Relaxed structures: amorphous Si0.7Sc0.3O1.13N0.48 on GaN

The learned potential PET-MAD made the insulator by melting and quenching. DFT then relaxed each cell, the stacks only partly.

A periodic stack with two interfaces, and hydrogen caps where the channel is cut (Ga120H18N147O61Sc15Si35), relaxed in r2SCAN:
396
Lattice="9.5674 5.5237 0 -9.5674 5.5237 0 0 0 47.3428" pbc="T T T"
Ga -6.382 5.474 0.046
Ga -4.78 8.223 0.012
Ga -1.533 2.702 0.052
Ga -3.168 5.454 0.114
Ga 3.268 5.491 0.135
Ga 0.011 0.029 0.174
N -3.145 7.334 0.505
N 6.414 7.262 0.544
N -0.015 7.363 0.483
N -4.751 4.553 0.636
N -6.356 7.361 0.65
N 1.594 10.059 0.634
N 4.879 4.491 0.664
N -1.567 4.609 0.656
N 1.657 4.567 0.653
N 3.236 7.361 0.708
N -1.566 10.097 0.712
N 0.064 1.859 0.762
Ga 6.378 7.345 2.542
Ga 0 7.368 2.523
Ga 0.012 1.852 2.649
Ga 3.183 1.852 2.598
Ga -4.784 4.586 2.599
Ga -1.583 4.605 2.602
Ga 1.601 4.592 2.587
Ga 4.803 4.592 2.607
Ga 7.968 4.601 2.623
Ga -3.179 7.369 2.579
Ga 3.195 7.374 2.607
Ga 1.594 10.108 2.591
N 0 0 3.237
N -4.784 2.762 3.237
N -1.595 2.762 3.237
N 1.595 2.762 3.237
N 4.784 2.762 3.237
N -6.378 5.524 3.237
N -3.189 5.524 3.237
N 0 5.524 3.237
N 3.189 5.524 3.237
N 6.378 5.524 3.237
N -1.595 8.286 3.237
N 1.595 8.286 3.237
Ga 0 0 5.194
Ga -4.784 2.762 5.194
Ga -1.595 2.762 5.194
Ga 1.595 2.762 5.194
Ga 4.784 2.762 5.194
Ga -6.378 5.524 5.194
Ga -3.189 5.524 5.194
Ga 0 5.524 5.194
Ga 3.189 5.524 5.194
Ga 6.378 5.524 5.194
Ga -1.595 8.286 5.194
Ga 1.595 8.286 5.194
N -3.189 1.841 5.835
N 0 1.841 5.835
N 3.189 1.841 5.835
N -7.973 4.603 5.835
N -4.784 4.603 5.835
N -1.595 4.603 5.835
N 1.595 4.603 5.835
N 4.784 4.603 5.835
N 7.973 4.603 5.835
N -3.189 7.365 5.835
N 0 7.365 5.835
N 3.189 7.365 5.835
Ga -3.189 1.841 7.792
Ga 0 1.841 7.792
Ga 3.189 1.841 7.792
Ga -7.973 4.603 7.792
Ga -4.784 4.603 7.792
Ga -1.595 4.603 7.792
Ga 1.595 4.603 7.792
Ga 4.784 4.603 7.792
Ga 7.973 4.603 7.792
Ga -3.189 7.365 7.792
Ga 0 7.365 7.792
Ga 3.189 7.365 7.792
N 0 0 8.432
N -4.784 2.762 8.432
N -1.595 2.762 8.432
N 1.595 2.762 8.432
N 4.784 2.762 8.432
N -6.378 5.524 8.432
N -3.189 5.524 8.432
N 0 5.524 8.432
N 3.189 5.524 8.432
N 6.378 5.524 8.432
N -1.595 8.286 8.432
N 1.595 8.286 8.432
Ga 0 0 10.389
Ga -4.784 2.762 10.389
Ga -1.595 2.762 10.389
Ga 1.595 2.762 10.389
Ga 4.784 2.762 10.389
Ga -6.378 5.524 10.389
Ga -3.189 5.524 10.389
Ga 0 5.524 10.389
Ga 3.189 5.524 10.389
Ga 6.378 5.524 10.389
Ga -1.595 8.286 10.389
Ga 1.595 8.286 10.389
N -3.189 1.841 11.029
N 0 1.841 11.029
N 3.189 1.841 11.029
N -7.973 4.603 11.029
N -4.784 4.603 11.029
N -1.595 4.603 11.029
N 1.595 4.603 11.029
N 4.784 4.603 11.029
N 7.973 4.603 11.029
N -3.189 7.365 11.029
N 0 7.365 11.029
N 3.189 7.365 11.029
H -3.189 1.841 12.049
H 0 1.841 12.049
H 3.189 1.841 12.049
H -7.973 4.603 12.049
H -1.595 4.603 12.049
H 4.784 4.603 12.049
H -3.189 7.365 12.049
H 0 7.365 12.049
H 3.189 7.365 12.049
H -3.189 1.841 16.009
H 0 1.841 16.009
H 3.189 1.841 16.009
H -7.973 4.603 16.009
H -1.595 4.603 16.009
H 4.784 4.603 16.009
H -3.189 7.365 16.009
H 0 7.365 16.009
H 3.189 7.365 16.009
N -3.189 1.841 17.029
N 0 1.841 17.029
N 3.189 1.841 17.029
N -7.973 4.603 17.029
N -4.784 4.603 17.029
N -1.595 4.603 17.029
N 1.595 4.603 17.029
N 4.784 4.603 17.029
N 7.973 4.603 17.029
N -3.189 7.365 17.029
N 0 7.365 17.029
N 3.189 7.365 17.029
Ga 0 0 17.669
Ga -4.784 2.762 17.669
Ga -1.595 2.762 17.669
Ga 1.595 2.762 17.669
Ga 4.784 2.762 17.669
Ga -6.378 5.524 17.669
Ga -3.189 5.524 17.669
Ga 0 5.524 17.669
Ga 3.189 5.524 17.669
Ga 6.378 5.524 17.669
Ga -1.595 8.286 17.669
Ga 1.595 8.286 17.669
N 0 0 19.626
N -4.784 2.762 19.626
N -1.595 2.762 19.626
N 1.595 2.762 19.626
N 4.784 2.762 19.626
N -6.378 5.524 19.626
N -3.189 5.524 19.626
N 0 5.524 19.626
N 3.189 5.524 19.626
N 6.378 5.524 19.626
N -1.595 8.286 19.626
N 1.595 8.286 19.626
Ga -3.189 1.841 20.266
Ga 0 1.841 20.266
Ga 3.189 1.841 20.266
Ga -7.973 4.603 20.266
Ga -4.784 4.603 20.266
Ga -1.595 4.603 20.266
Ga 1.595 4.603 20.266
Ga 4.784 4.603 20.266
Ga 7.973 4.603 20.266
Ga -3.189 7.365 20.266
Ga 0 7.365 20.266
Ga 3.189 7.365 20.266
N -3.189 1.841 22.223
N 0 1.841 22.223
N 3.189 1.841 22.223
N -7.973 4.603 22.223
N -4.784 4.603 22.223
N -1.595 4.603 22.223
N 1.595 4.603 22.223
N 4.784 4.603 22.223
N 7.973 4.603 22.223
N -3.189 7.365 22.223
N 0 7.365 22.223
N 3.189 7.365 22.223
Ga 0 0 22.863
Ga -4.784 2.762 22.863
Ga -1.595 2.762 22.863
Ga 1.595 2.762 22.863
Ga 4.784 2.762 22.863
Ga -6.378 5.524 22.863
Ga -3.189 5.524 22.863
Ga 0 5.524 22.863
Ga 3.189 5.524 22.863
Ga 6.378 5.524 22.863
Ga -1.595 8.286 22.863
Ga 1.595 8.286 22.863
N 0 0 24.82
N -4.784 2.762 24.82
N -1.595 2.762 24.82
N 1.595 2.762 24.82
N 4.784 2.762 24.82
N -6.378 5.524 24.82
N -3.189 5.524 24.82
N 0 5.524 24.82
N 3.189 5.524 24.82
N 6.378 5.524 24.82
N -1.595 8.286 24.82
N 1.595 8.286 24.82
Ga -1.605 4.601 25.444
Ga 3.191 7.36 25.436
Ga 1.586 10.131 25.394
Ga -3.189 1.847 25.488
Ga 0.005 1.866 25.525
Ga 3.19 1.853 25.491
Ga -4.795 4.618 25.498
Ga 1.599 4.604 25.462
Ga 4.775 4.598 25.51
Ga 7.969 4.611 25.47
Ga -3.199 7.368 25.47
Ga -0.011 7.364 25.45
N -1.651 4.618 27.341
N 3.167 7.376 27.349
N 1.501 10.133 27.273
N -3.223 1.881 27.448
N 3.186 1.89 27.436
N 1.582 4.641 27.384
N 7.94 4.648 27.428
N -3.218 7.403 27.425
N -0.064 7.374 27.416
N 4.734 4.603 27.497
N -4.862 4.679 27.482
N 0.004 1.935 27.573
Ga 1.556 8.31 27.914
Ga 0.003 0.058 28.021
Ga -4.838 2.811 28.015
Ga -0.037 5.51 27.975
Ga -1.634 8.317 27.994
Ga -1.658 2.835 28.14
Ga -3.198 5.542 28.08
Ga -6.558 5.566 28.061
Ga 3.13 5.559 28.078
Ga 6.32 5.571 28.118
Ga 4.76 2.752 28.153
Ga 1.687 2.874 28.216
N -7.595 5.926 29.646
O -0.027 5.18 29.75
O 2.649 3.541 29.805
N 1.7 8.549 29.761
O -1.853 3.204 29.948
N -2.793 5.635 29.944
O 2.985 6.074 29.929
O 4.446 8.317 29.85
N 6.429 5.361 29.951
O -4.558 7.633 30.04
O -0.414 10.348 29.984
O -2.011 8.339 30.096
Si 1.223 10.079 30.348
Si 3.015 7.684 30.391
Si -1.38 4.708 30.48
Si 7.658 4.437 30.67
Si -3.103 7.131 30.671
Sc -6.293 6.834 31.002
Si 2.835 4.525 31.162
Si 5.837 5.792 31.526
Sc -3.861 3.722 31.595
N -5.663 5.081 31.797
O 4.318 5.133 31.841
O 5.798 7.327 31.944
O 3.019 7.959 32.013
O 1.258 10.008 31.952
N -1.41 4.799 32.138
O 1.717 5.263 32.062
O 2.978 3.025 32.161
N 7.146 4.811 32.244
O -2.996 7.024 32.284
Si -6.814 4.055 32.498
Si -2.39 5.688 33.2
O -3.725 4.755 33.442
Sc 3 6.11 33.629
Sc 0.188 4.827 33.681
Si 2.836 2.865 33.816
O 2.317 1.344 33.961
Si 7.511 4.961 33.967
N -6.834 4.174 34.151
O -0.48 10.429 34.228
O -0.328 3.11 34.286
O 4.374 2.667 34.434
O 2.227 4.229 34.383
Sc -5.375 5.707 34.377
O 1.574 7.131 34.413
N 6.829 6.4 34.543
N -1.498 5.879 34.622
N 4.062 7.481 34.836
O -2.803 9.194 34.751
Sc -8.381 5.403 35.054
Si 2.569 8.264 35.143
Si 5.319 3.582 35.438
Si 5.384 6.651 35.409
Sc -1.444 2.294 35.526
O -3.93 6.065 35.773
N 4.739 5.11 35.903
Si -2.328 5.734 36.095
O 0.243 1.197 36.37
O -6.465 5.909 36.403
N 1.909 9.004 36.518
N 6.039 7.391 36.815
O 4.997 3.046 37.018
N -2.231 4.212 36.956
O -2.165 6.93 37.265
Si -6.789 4.559 37.411
Sc -4.874 6.534 37.547
Si -3.663 3.431 37.623
Si 4.462 4.656 37.569
N -5.118 4.301 37.91
Si 0.251 0.966 37.972
O 8.259 5.955 38.2
Si 6.717 6.52 38.168
N 3.04 4.823 38.426
N -8.026 5.464 38.61
O 0.298 2.468 38.711
N 5.574 5.377 38.7
Si -1.909 7.083 38.875
N -2.861 2.539 39.013
O -6.207 7.297 38.965
Sc -1.271 4.018 39.184
O -0.326 7.333 39.163
Sc 1.966 3.548 39.434
O -2.287 5.646 39.529
O -2.787 8.265 39.514
Sc 3.716 6.542 39.828
Si -7.101 6.247 39.851
O 0.451 4.967 40.125
Si 0.485 6.61 40.355
Sc 5.736 4.059 40.461
O 1.974 7.145 40.481
Si -3.039 2.108 40.67
O -6.233 5.137 40.726
O 7.24 6.123 40.921
O 4.982 7.668 40.964
N 1.745 1.749 41.118
O 4.439 2.67 41.228
O 4.05 5.184 41.238
N -1.698 3.043 41.279
Sc -0.563 1.271 41.645
O -0.257 7.194 41.805
Si 3.119 2.343 42.068
Si -6.283 4.945 42.321
Si -1.692 3.89 42.722
O -2.002 5.478 42.706
Si 3.672 5.065 42.814
O 2.728 3.701 42.931
O 1.873 9.907 42.896
O -5.124 4.04 42.95
Si -1.426 6.954 42.97
O -2.71 8.032 43.134
N -6.093 6.517 43.161
O -0.224 3.507 43.387
O 8.771 5.729 43.355
N 3.025 6.501 43.438
O 5.15 4.521 43.496
Sc 1.197 7.934 43.628
O -2.836 3.234 43.653
Si -3.536 8.931 44.248
Si -4.215 3.765 44.253
O -0.552 7.19 44.275
Sc -8.125 5.863 44.408
Si -5.279 6.389 44.687
Si -0.991 10.419 44.763
O -3.995 5.321 44.929
O 0.363 9.514 44.851
Si 0.062 3.573 45.002
Si 3.523 6.972 44.958
O -4.562 7.885 45.181
O 1.301 2.558 45.425
N 7.12 4.131 45.432
N 4.686 8.204 45.353
O 0.409 5.05 45.537
O 2.092 7.674 45.525
N -6.526 5.783 45.605
O -1.322 3.1 45.677
O -0.462 0.506 45.811
O 3.972 5.67 45.824
Ga 6.427 5.38 47.227
Ga 4.818 8.225 47.242
Ga -1.591 8.37 47.213
Ga 1.61 2.72 47.295
Ga 0.063 5.481 47.26
Ga 1.66 8.222 47.253

A periodic stack with two interfaces, and hydrogen caps where the channel is cut (Ga120H18N147O61Sc15Si35), relaxed in r2SCAN:
396
Lattice="9.5674 5.5237 0 -9.5674 5.5237 0 0 0 47.7523" pbc="T T T"
Ga -3.193 5.547 0.049
Ga -0.017 5.604 0.002
Ga -1.645 8.276 0.064
Ga -4.781 2.808 0.216
Ga -1.548 2.801 0.348
Ga 3.176 5.521 0.27
N 7.918 4.654 0.505
N 3.173 1.913 0.636
N -4.833 4.639 0.631
N 4.791 4.612 0.584
N 3.19 7.389 0.615
N 6.363 7.363 0.614
N 1.569 10.116 0.573
N 0.031 1.824 0.705
N 1.576 4.629 0.673
N -3.25 7.365 0.67
N -0.012 7.41 0.684
N -1.599 4.693 0.76
Ga -7.979 4.606 2.524
Ga 7.974 4.622 2.511
Ga 0.031 1.819 2.613
Ga 3.192 1.857 2.552
Ga -4.797 4.63 2.602
Ga 1.577 4.588 2.619
Ga 4.805 4.584 2.568
Ga 6.374 7.343 2.616
Ga -3.203 7.368 2.59
Ga -0.001 7.372 2.597
Ga 3.172 7.378 2.629
Ga -1.594 4.638 2.655
N 0 0 3.237
N -4.784 2.762 3.237
N -1.595 2.762 3.237
N 1.595 2.762 3.237
N 4.784 2.762 3.237
N -6.378 5.524 3.237
N -3.189 5.524 3.237
N 0 5.524 3.237
N 3.189 5.524 3.237
N 6.378 5.524 3.237
N -1.595 8.286 3.237
N 1.595 8.286 3.237
Ga 0 0 5.194
Ga -4.784 2.762 5.194
Ga -1.595 2.762 5.194
Ga 1.595 2.762 5.194
Ga 4.784 2.762 5.194
Ga -6.378 5.524 5.194
Ga -3.189 5.524 5.194
Ga 0 5.524 5.194
Ga 3.189 5.524 5.194
Ga 6.378 5.524 5.194
Ga -1.595 8.286 5.194
Ga 1.595 8.286 5.194
N -3.189 1.841 5.835
N 0 1.841 5.835
N 3.189 1.841 5.835
N -7.973 4.603 5.835
N -4.784 4.603 5.835
N -1.595 4.603 5.835
N 1.595 4.603 5.835
N 4.784 4.603 5.835
N 7.973 4.603 5.835
N -3.189 7.365 5.835
N 0 7.365 5.835
N 3.189 7.365 5.835
Ga -3.189 1.841 7.792
Ga 0 1.841 7.792
Ga 3.189 1.841 7.792
Ga -7.973 4.603 7.792
Ga -4.784 4.603 7.792
Ga -1.595 4.603 7.792
Ga 1.595 4.603 7.792
Ga 4.784 4.603 7.792
Ga 7.973 4.603 7.792
Ga -3.189 7.365 7.792
Ga 0 7.365 7.792
Ga 3.189 7.365 7.792
N 0 0 8.432
N -4.784 2.762 8.432
N -1.595 2.762 8.432
N 1.595 2.762 8.432
N 4.784 2.762 8.432
N -6.378 5.524 8.432
N -3.189 5.524 8.432
N 0 5.524 8.432
N 3.189 5.524 8.432
N 6.378 5.524 8.432
N -1.595 8.286 8.432
N 1.595 8.286 8.432
Ga 0 0 10.389
Ga -4.784 2.762 10.389
Ga -1.595 2.762 10.389
Ga 1.595 2.762 10.389
Ga 4.784 2.762 10.389
Ga -6.378 5.524 10.389
Ga -3.189 5.524 10.389
Ga 0 5.524 10.389
Ga 3.189 5.524 10.389
Ga 6.378 5.524 10.389
Ga -1.595 8.286 10.389
Ga 1.595 8.286 10.389
N -3.189 1.841 11.029
N 0 1.841 11.029
N 3.189 1.841 11.029
N -7.973 4.603 11.029
N -4.784 4.603 11.029
N -1.595 4.603 11.029
N 1.595 4.603 11.029
N 4.784 4.603 11.029
N 7.973 4.603 11.029
N -3.189 7.365 11.029
N 0 7.365 11.029
N 3.189 7.365 11.029
H -3.189 1.841 12.049
H 0 1.841 12.049
H 3.189 1.841 12.049
H -7.973 4.603 12.049
H -1.595 4.603 12.049
H 4.784 4.603 12.049
H -3.189 7.365 12.049
H 0 7.365 12.049
H 3.189 7.365 12.049
H -3.189 1.841 16.009
H 0 1.841 16.009
H 3.189 1.841 16.009
H -7.973 4.603 16.009
H -1.595 4.603 16.009
H 4.784 4.603 16.009
H -3.189 7.365 16.009
H 0 7.365 16.009
H 3.189 7.365 16.009
N -3.189 1.841 17.029
N 0 1.841 17.029
N 3.189 1.841 17.029
N -7.973 4.603 17.029
N -4.784 4.603 17.029
N -1.595 4.603 17.029
N 1.595 4.603 17.029
N 4.784 4.603 17.029
N 7.973 4.603 17.029
N -3.189 7.365 17.029
N 0 7.365 17.029
N 3.189 7.365 17.029
Ga 0 0 17.669
Ga -4.784 2.762 17.669
Ga -1.595 2.762 17.669
Ga 1.595 2.762 17.669
Ga 4.784 2.762 17.669
Ga -6.378 5.524 17.669
Ga -3.189 5.524 17.669
Ga 0 5.524 17.669
Ga 3.189 5.524 17.669
Ga 6.378 5.524 17.669
Ga -1.595 8.286 17.669
Ga 1.595 8.286 17.669
N 0 0 19.626
N -4.784 2.762 19.626
N -1.595 2.762 19.626
N 1.595 2.762 19.626
N 4.784 2.762 19.626
N -6.378 5.524 19.626
N -3.189 5.524 19.626
N 0 5.524 19.626
N 3.189 5.524 19.626
N 6.378 5.524 19.626
N -1.595 8.286 19.626
N 1.595 8.286 19.626
Ga -3.189 1.841 20.266
Ga 0 1.841 20.266
Ga 3.189 1.841 20.266
Ga -7.973 4.603 20.266
Ga -4.784 4.603 20.266
Ga -1.595 4.603 20.266
Ga 1.595 4.603 20.266
Ga 4.784 4.603 20.266
Ga 7.973 4.603 20.266
Ga -3.189 7.365 20.266
Ga 0 7.365 20.266
Ga 3.189 7.365 20.266
N -3.189 1.841 22.223
N 0 1.841 22.223
N 3.189 1.841 22.223
N -7.973 4.603 22.223
N -4.784 4.603 22.223
N -1.595 4.603 22.223
N 1.595 4.603 22.223
N 4.784 4.603 22.223
N 7.973 4.603 22.223
N -3.189 7.365 22.223
N 0 7.365 22.223
N 3.189 7.365 22.223
Ga 0 0 22.863
Ga -4.784 2.762 22.863
Ga -1.595 2.762 22.863
Ga 1.595 2.762 22.863
Ga 4.784 2.762 22.863
Ga -6.378 5.524 22.863
Ga -3.189 5.524 22.863
Ga 0 5.524 22.863
Ga 3.189 5.524 22.863
Ga 6.378 5.524 22.863
Ga -1.595 8.286 22.863
Ga 1.595 8.286 22.863
N 0 0 24.82
N -4.784 2.762 24.82
N -1.595 2.762 24.82
N 1.595 2.762 24.82
N 4.784 2.762 24.82
N -6.378 5.524 24.82
N -3.189 5.524 24.82
N 0 5.524 24.82
N 3.189 5.524 24.82
N 6.378 5.524 24.82
N -1.595 8.286 24.82
N 1.595 8.286 24.82
Ga 0.018 1.839 25.45
Ga -4.798 4.605 25.438
Ga -1.596 10.114 25.362
Ga -3.171 1.834 25.467
Ga 3.187 1.848 25.466
Ga -1.593 4.602 25.467
Ga 1.589 4.613 25.502
Ga 4.806 4.597 25.519
Ga -3.183 7.375 25.465
Ga 0.014 7.358 25.492
Ga 3.186 7.36 25.462
Ga 1.571 10.124 25.509
N -1.589 10.006 27.195
N -3.132 1.835 27.445
N 0.076 1.82 27.361
N -4.859 4.592 27.394
N -1.633 4.593 27.412
N -3.154 7.343 27.433
N -6.366 7.366 27.399
N 3.23 7.369 27.425
N 4.879 4.567 27.51
N 1.585 4.652 27.451
N 0.082 7.331 27.465
N 1.514 10.116 27.544
Ga -4.726 2.75 27.93
Ga -3.234 5.512 27.957
Ga 9.372 5.542 28.043
Ga -1.531 8.285 28.012
Ga -1.491 2.72 28.054
Ga 1.601 2.795 28.106
Ga 3.243 5.498 28.122
Ga 6.584 5.491 28.117
Ga -6.465 5.555 28.05
Ga -4.759 8.219 28.081
Ga 1.663 8.271 28.123
Ga -0.049 5.503 28.155
N 8.007 5.757 29.439
O -0.7 3.034 29.659
O 2.102 3.197 29.798
O -3.857 5.47 29.767
N 3.649 5.735 29.938
O -6.63 5.767 29.937
N -1.208 8.474 29.889
O -4.599 2.795 30.013
O -4.843 7.853 29.979
N -0.554 5.663 30.057
O 2.336 8.267 30.15
Si 3.624 7.267 30.555
Si -1.243 10.107 30.583
Si -0.826 4.106 30.824
Si -3.889 4.158 30.768
Si -5.37 6.452 30.754
Si -0.746 7.151 30.783
Sc 3.386 3.856 30.907
O 0.211 10.284 31.308
O -2.412 3.955 31.353
Sc -7.521 4.383 31.592
O 7.137 4.6 31.686
N -5.096 4.856 31.741
O 0.218 3.821 32.019
O -5.999 7.452 32.044
O 3.779 7.173 32.177
O -0.503 7.339 32.311
O 2.431 4.981 32.811
O 4.937 4.809 32.958
Si 6.49 4.299 33.109
Si 3.74 5.904 33.229
O -3.01 8.207 33.323
Si 1.039 4.147 33.393
O 1.56 9.011 33.405
Si -5.056 4.925 33.461
Si 3.079 1.786 33.669
N -6.649 5.616 33.725
O -3.724 5.759 33.75
Sc -0.427 8.64 33.846
O 6.268 7.323 33.982
N 1.76 2.746 34.108
O 7.523 4.763 34.282
O 0.109 4.934 34.374
N -5.426 3.618 34.462
Si -3.659 7.223 34.498
Si -7.114 4.159 34.649
O -5.208 7.772 34.569
O 3.881 6.509 34.715
Si 5 7.749 34.878
O -0.279 1.485 35.237
O -0.165 7.583 35.33
Sc 7.491 6.504 35.353
Si 1.105 2.169 35.658
Sc -1.005 5.756 35.808
N -2.76 7.011 35.831
N 1.648 9.625 36.078
O -3.842 2.264 36.349
N -7.373 6.783 36.558
O 1.09 3.442 36.709
N -1.541 3.835 36.914
Si -7.871 5.336 37.235
Sc 0.272 8.177 37.225
O 5.139 2.988 37.417
Si -3.17 7.488 37.413
Si -2.732 2.781 37.493
Sc 3.204 2.958 37.567
N 0.328 5.811 37.56
O 7.508 6.688 37.612
Si -0.052 4.157 37.705
O 0.087 10.65 37.812
O -3.838 6.074 38.048
N -1.728 7.973 38.176
N 1.897 7.796 38.372
N 2.833 4.859 38.568
O -7.002 5.175 38.636
Si 1.712 6.112 38.6
Si 8.463 5.835 38.717
N -3.41 3.318 38.919
Si -3.64 4.98 39.178
O 0.094 3.699 39.264
O 2.975 2.519 39.547
O 7.644 4.712 39.554
Si -1.53 8.619 39.711
O -0.552 1.372 39.758
Si 3.127 4.105 40.042
Si 1.584 8.037 40.034
Si -6.525 4.931 40.144
O -2.326 5.359 40.102
O 0.048 8.638 40.191
Sc -1.731 3.389 40.273
O -4.885 5.212 40.307
O 1.596 6.417 40.379
Sc 1.074 2.327 40.617
N 2.799 8.93 40.834
O 4.457 4.604 40.863
O -2.451 8.016 40.959
O -7.344 5.993 41.171
O 2.116 4.002 41.371
O -0.506 2.769 41.865
Sc 5.622 3.414 41.947
Sc -3.118 6.002 41.873
N -3.059 3.662 42.111
Sc -5.113 3.24 42.197
O -4.647 7.208 42.479
Sc 3.13 5.383 42.583
Si -7.461 5.433 42.758
Si -1.76 2.829 42.906
O 0.689 10.235 42.941
O -5.998 4.8 43.182
O 4.627 7 43.266
N -2.164 1.264 43.527
O 4.636 4.33 43.537
O 1.949 1.295 43.653
O 1.898 6.011 43.887
O -2.702 6.485 43.856
Sc 8.709 5.173 44.046
O -0.253 7.506 44.022
O -2.503 9.122 43.993
N -1.275 3.919 44.139
Si 5.904 6.841 44.339
Sc -4.971 6.521 44.539
Si -1.791 7.627 44.517
Si 5.538 4.052 44.87
Si 0.891 6.704 44.937
O -3.755 2.767 45.2
Si 1.59 1.154 45.288
Si -2.564 3.885 45.31
Si -0.042 3.833 45.382
N 5.861 5.584 45.589
N 0.176 0.221 45.691
N -4.569 8.263 45.726
N 1.26 2.81 45.782
N 0.195 5.437 45.899
N -6.506 6.023 45.851
O 1.629 7.766 45.922
O -3.327 5.153 45.968
O -1.692 7.835 46.083
O -1.41 3.229 46.335
Ga 6.313 5.561 47.507
Ga -0.011 0.032 47.552
Ga -6.435 5.59 47.636
Ga -4.808 8.261 47.581
Ga 1.58 2.799 47.689
Ga 1.541 8.291 47.656
